Relaxed structures from a DFT study of the (21-32) twin boundary in hcp Ru

They can include metastable forms and reference structures, such as a clean host or a free molecule. Learned potentials proposed many of the starting structures, and made any amorphous part.

One form of the boundary (Ru60), relaxed in r2SCAN:
60
Lattice="5.0477 0 0 2.1505 6.5415 0 0 0 25.1096" pbc="T T T"
Ru 4.427 2.702 0.219
Ru 6.214 4.592 0.454
Ru 3.694 5.147 0.986
Ru 3.375 0.541 1.273
Ru 0.86 1.087 1.857
Ru 2.622 3.033 2.154
Ru 5.158 3.557 2.69
Ru 1.9 5.463 2.889
Ru 4.409 6.011 3.353
Ru 4.084 1.393 3.728
Ru 1.568 1.986 4.348
Ru 3.364 3.92 4.645
Ru 2.598 6.279 5.208
Ru 2.935 0.047 5.649
Ru 5.878 4.049 5.924
Ru 3.889 2.252 6.437
Ru 1.314 1.544 7.009
Ru 6.737 6.113 7.472
Ru 4.23 5.585 7.832
Ru 2.434 3.683 8.1
Ru 4.931 3.15 8.626
Ru 3.154 1.213 8.913
Ru 0.631 0.668 9.503
Ru 5.986 5.273 9.792
Ru 3.477 4.731 10.322
Ru 1.7 2.837 10.551
Ru 4.229 2.27 11.095
Ru 2.422 0.343 11.389
Ru 7.095 6.336 11.937
Ru 5.291 4.408 12.222
Ru 2.771 3.84 12.773
Ru 0.984 1.95 13.009
Ru 3.505 1.394 13.541
Ru 3.824 6 13.828
Ru 6.339 5.455 14.411
Ru 4.576 3.509 14.709
Ru 2.04 2.984 15.245
Ru 5.298 1.079 15.444
Ru 2.789 0.531 15.907
Ru 3.115 5.148 16.283
Ru 5.63 4.555 16.903
Ru 3.835 2.621 17.2
Ru 4.6 0.262 17.762
Ru 4.263 6.495 18.204
Ru 1.321 2.492 18.479
Ru 3.31 4.289 18.992
Ru 5.884 4.998 19.564
Ru 0.461 0.429 20.027
Ru 2.968 0.957 20.387
Ru 4.764 2.858 20.654
Ru 2.267 3.391 21.18
Ru 4.044 5.328 21.468
Ru 6.567 5.873 22.058
Ru 1.212 1.268 22.346
Ru 3.722 1.811 22.877
Ru 5.498 3.704 23.106
Ru 2.969 4.271 23.65
Ru 4.776 6.199 23.944
Ru 0.103 0.206 24.492
Ru 1.907 2.134 24.777

One form of the boundary (Ru60), relaxed in r2SCAN:
60
Lattice="5.0477 0 0 2.1505 6.5415 0 0 0 25.1099" pbc="T T T"
Ru 1.705 2.27 0.155
Ru 4.223 2.837 0.7
Ru 6 4.731 0.929
Ru 3.462 5.273 1.459
Ru 3.155 0.668 1.748
Ru 0.63 1.213 2.338
Ru 2.407 3.15 2.625
Ru 4.957 3.683 3.151
Ru 6.754 5.585 3.418
Ru 4.212 6.113 3.778
Ru 3.838 1.543 4.242
Ru 1.364 2.253 4.813
Ru 3.354 4.049 5.326
Ru 0.412 0.047 5.602
Ru 5.122 6.279 6.043
Ru 5.888 3.92 6.607
Ru 4.092 1.986 6.903
Ru 1.56 1.393 7.522
Ru 6.933 6.011 7.898
Ru 4.425 5.463 8.362
Ru 2.635 3.557 8.561
Ru 5.147 3.033 9.097
Ru 3.384 1.087 9.394
Ru 0.851 0.541 9.978
Ru 6.218 5.147 10.265
Ru 3.69 4.592 10.797
Ru 1.904 2.702 11.032
Ru 4.431 2.134 11.584
Ru 2.627 0.206 11.869
Ru 2.253 6.199 12.417
Ru 5.493 4.271 12.71
Ru 2.975 3.704 13.255
Ru 1.198 1.811 13.484
Ru 3.736 1.268 14.014
Ru 4.043 5.873 14.303
Ru 6.569 5.328 14.893
Ru 4.792 3.391 15.18
Ru 2.241 2.858 15.706
Ru 0.445 0.957 15.973
Ru 2.986 0.429 16.333
Ru 3.361 4.998 16.797
Ru 5.834 4.289 17.368
Ru 3.845 2.493 17.881
Ru 6.787 6.495 18.157
Ru 2.076 0.263 18.598
Ru 1.31 2.622 19.162
Ru 3.106 4.555 19.457
Ru 5.638 5.148 20.077
Ru 0.265 0.531 20.453
Ru 2.774 1.078 20.917
Ru 4.563 2.984 21.116
Ru 2.052 3.509 21.652
Ru 3.814 5.455 21.949
Ru 6.347 6 22.533
Ru 0.98 1.394 22.82
Ru 3.508 1.95 23.351
Ru 5.294 3.84 23.587
Ru 2.767 4.408 24.139
Ru 4.571 6.335 24.424
Ru 4.945 0.343 24.972

One form of the boundary (Ru58), relaxed in r2SCAN:
{"group": "P2_1", "cell": {"a": 5.048, "b": 24.396, "c": 6.886, "beta": 108.2}, "sites": [["Ru", "2a", 0.0165, 0.082, 0.4194], ["Ru", "2a", 0.0196, 0.2564, 0.3623], ["Ru", "2a", 0.0327, 0.9366, 0.6129], ["Ru", "2a", 0.0548, 0.5382, 0.2494], ["Ru", "2a", 0.0665, 0.6789, 0.4394], ["Ru", "2a", 0.1068, 0.9814, 0.2846], ["Ru", "2a", 0.1165, 0.8391, 0.4739], ["Ru", "2a", 0.1172, 0.3484, 0.2243], ["Ru", "2a", 0.1479, 0.6374, 0.1181], ["Ru", "2a", 0.1806, 0.1683, 0.2629], ["Ru", "2a", 0.1931, 0.3072, 0.8988], ["Ru", "2a", 0.1937, 0.8808, 0.1492], ["Ru", "2a", 0.2003, 0.4486, 0.0942], ["Ru", "2a", 0.2206, 0.2116, 0.9306], ["Ru", "2a", 0.2543, 0.0712, 0.1258], ["Ru", "2a", 0.2703, 0.7711, 0.0247], ["Ru", "2a", 0.2732, 0.4049, 0.7639], ["Ru", "2a", 0.2825, 0.5483, 0.9569], ["Ru", "2a", 0.3221, 0.1161, 0.7953], ["Ru", "2a", 0.3351, 0.9707, 0.9907], ["Ru", "2a", 0.3574, 0.504, 0.6281], ["Ru", "2a", 0.3696, 0.6541, 0.8281], ["Ru", "2a", 0.4076, 0.0154, 0.6623], ["Ru", "2a", 0.4142, 0.3139, 0.602], ["Ru", "2a", 0.4212, 0.8678, 0.8595], ["Ru", "2a", 0.4495, 0.605, 0.5011], ["Ru", "2a", 0.4693, 0.2084, 0.6365], ["Ru", "2a", 0.4907, 0.2631, 0.2777], ["Ru", "2a", 0.4968, 0.9147, 0.532]]}

One form of the boundary (Ru62), relaxed in r2SCAN:
62
Lattice="5.0477 0 0 2.1505 6.5415 0 0 0 26.0283" pbc="T T T"
Ru 3.816 4.984 0.275
Ru 6.34 5.535 0.814
Ru 0.926 0.916 1.086
Ru 3.454 1.469 1.621
Ru 5.265 3.384 1.895
Ru 2.741 3.941 2.453
Ru 4.531 5.86 2.716
Ru 7.062 6.438 3.277
Ru 1.658 1.784 3.552
Ru 4.161 2.331 4.051
Ru 5.99 4.3 4.315
Ru 3.443 4.8 4.941
Ru 3.116 0.17 5.202
Ru 0.59 0.698 5.742
Ru 2.375 2.652 6.004
Ru 4.931 3.248 6.322
Ru 6.713 5.108 7.008
Ru 3.79 1.113 7.471
Ru 4.195 5.774 7.489
Ru 4.872 3.417 8.582
Ru 2.32 2.759 8.866
Ru 0.545 0.763 9.183
Ru 3.025 0.267 9.75
Ru 3.349 4.925 9.96
Ru 5.908 4.395 10.632
Ru 4.103 2.424 10.839
Ru 1.601 1.87 11.333
Ru 6.983 6.537 11.634
Ru 4.455 5.948 12.204
Ru 2.671 4.021 12.468
Ru 5.196 3.478 12.995
Ru 3.382 1.558 13.289
Ru 0.858 1.007 13.829
Ru 6.273 5.626 14.1
Ru 3.744 5.073 14.636
Ru 1.933 3.157 14.909
Ru 4.458 2.601 15.467
Ru 2.667 0.682 15.731
Ru 0.136 0.103 16.292
Ru 5.541 4.758 16.566
Ru 3.037 4.21 17.065
Ru 1.209 2.241 17.329
Ru 3.755 1.741 17.955
Ru 4.082 6.371 18.216
Ru 6.608 5.843 18.756
Ru 4.823 3.889 19.018
Ru 2.268 3.293 19.336
Ru 0.486 1.433 20.022
Ru 3.003 0.767 20.503
Ru 3.408 5.429 20.485
Ru 2.327 3.124 21.596
Ru 4.878 3.782 21.88
Ru 6.654 5.778 22.197
Ru 4.174 6.275 22.764
Ru 3.849 1.616 22.974
Ru 1.291 2.147 23.646
Ru 3.096 4.118 23.853
Ru 5.598 4.672 24.347
Ru 0.216 0.005 24.648
Ru 2.743 0.593 25.218
Ru 4.528 2.52 25.482
Ru 2.002 3.064 26.009

The cleaved cell (Ru60, net moment 1.3 μB), relaxed in r2SCAN with forces of up to 0.14 eV/Å left:
60
Lattice="5.0477 0 0 2.1505 6.5415 0 0 0 38.1096" pbc="T T F"
Ru 1.333 1.509 7.112
Ru 6.722 6.145 7.316
Ru 4.19 5.633 7.791
Ru 2.417 3.765 8.057
Ru 4.905 3.1 8.506
Ru 3.12 1.198 8.828
Ru 0.587 0.647 9.365
Ru 6.003 5.253 9.638
Ru 3.471 4.728 10.214
Ru 1.665 2.825 10.443
Ru 4.182 2.263 10.997
Ru 2.386 0.339 11.278
Ru 7.065 6.316 11.834
Ru 5.263 4.4 12.11
Ru 2.742 3.828 12.666
Ru 0.952 1.936 12.891
Ru 3.478 1.383 13.426
Ru 3.796 5.988 13.719
Ru 6.306 5.441 14.301
Ru 4.549 3.496 14.597
Ru 2.01 2.969 15.14
Ru 5.269 1.068 15.335
Ru 2.759 0.517 15.802
Ru 3.087 5.133 16.168
Ru 5.608 4.543 16.789
Ru 3.809 2.608 17.077
Ru 4.573 0.248 17.654
Ru 4.238 6.461 18.095
Ru 1.307 2.47 18.336
Ru 3.304 4.254 18.882
Ru 5.88 4.979 19.456
Ru 0.453 0.413 19.913
Ru 2.964 0.944 20.264
Ru 4.767 2.841 20.55
Ru 2.268 3.378 21.08
Ru 4.038 5.319 21.357
Ru 6.558 5.858 21.941
Ru 1.207 1.247 22.228
Ru 3.716 1.795 22.759
Ru 5.488 3.695 22.986
Ru 2.961 4.261 23.537
Ru 4.77 6.182 23.836
Ru 0.099 0.198 24.384
Ru 1.9 2.122 24.658
Ru 4.422 2.68 25.199
Ru 6.223 4.587 25.463
Ru 3.7 5.147 26.009
Ru 3.348 0.52 26.268
Ru 0.82 1.09 26.825
Ru 2.618 3.006 27.111
Ru 5.147 3.568 27.668
Ru 1.908 5.478 27.901
Ru 4.436 6.003 28.47
Ru 4.068 1.393 28.747
Ru 1.554 1.943 29.274
Ru 3.336 3.848 29.597
Ru 5.891 4.511 30.054
Ru 2.621 6.377 30.318
Ru 3.006 0.348 30.793
Ru 4.819 2.26 30.998

The cleaved cell (Ru60, net moment 1.2 μB), relaxed in r2SCAN with forces of up to 0.11 eV/Å left:
60
Lattice="5.0477 0 0 2.1505 6.5415 0 0 0 38.1096" pbc="T T F"
Ru 6.702 6.104 6.943
Ru 4.203 5.599 7.419
Ru 2.413 3.731 7.722
Ru 4.892 3.127 8.182
Ru 3.136 1.234 8.415
Ru 0.587 0.661 8.918
Ru 6.045 5.251 9.248
Ru 3.502 4.705 9.766
Ru 1.667 2.793 10.048
Ru 4.197 2.247 10.588
Ru 2.398 0.337 10.857
Ru 7.077 6.312 11.403
Ru 5.268 4.386 11.715
Ru 2.752 3.816 12.269
Ru 0.963 1.92 12.488
Ru 3.484 1.37 13.02
Ru 3.802 5.977 13.299
Ru 6.32 5.432 13.887
Ru 4.559 3.483 14.191
Ru 2.018 2.956 14.72
Ru 5.273 1.052 14.93
Ru 2.765 0.503 15.39
Ru 3.094 5.121 15.759
Ru 5.615 4.523 16.381
Ru 3.809 2.591 16.677
Ru 4.567 0.23 17.245
Ru 4.232 6.448 17.68
Ru 1.295 2.45 17.941
Ru 3.273 4.246 18.471
Ru 5.847 4.955 19.046
Ru 0.432 0.379 19.506
Ru 2.937 0.912 19.865
Ru 4.732 2.813 20.134
Ru 2.234 3.345 20.663
Ru 4.009 5.283 20.952
Ru 6.529 5.825 21.536
Ru 1.176 1.218 21.819
Ru 3.682 1.76 22.348
Ru 5.457 3.659 22.582
Ru 2.929 4.229 23.13
Ru 4.735 6.15 23.428
Ru 0.061 0.163 23.972
Ru 1.87 2.087 24.246
Ru 4.392 2.645 24.793
Ru 6.188 4.554 25.057
Ru 3.667 5.112 25.605
Ru 3.315 0.488 25.865
Ru 0.786 1.046 26.404
Ru 2.594 2.967 26.699
Ru 5.112 3.537 27.244
Ru 1.862 5.442 27.52
Ru 4.378 5.989 28.06
Ru 4.064 1.364 28.345
Ru 1.556 1.91 28.861
Ru 3.298 3.859 29.191
Ru 5.849 4.432 29.691
Ru 2.55 6.324 29.923
Ru 2.969 0.387 30.387
Ru 4.759 2.256 30.689
Ru 2.213 2.76 31.167
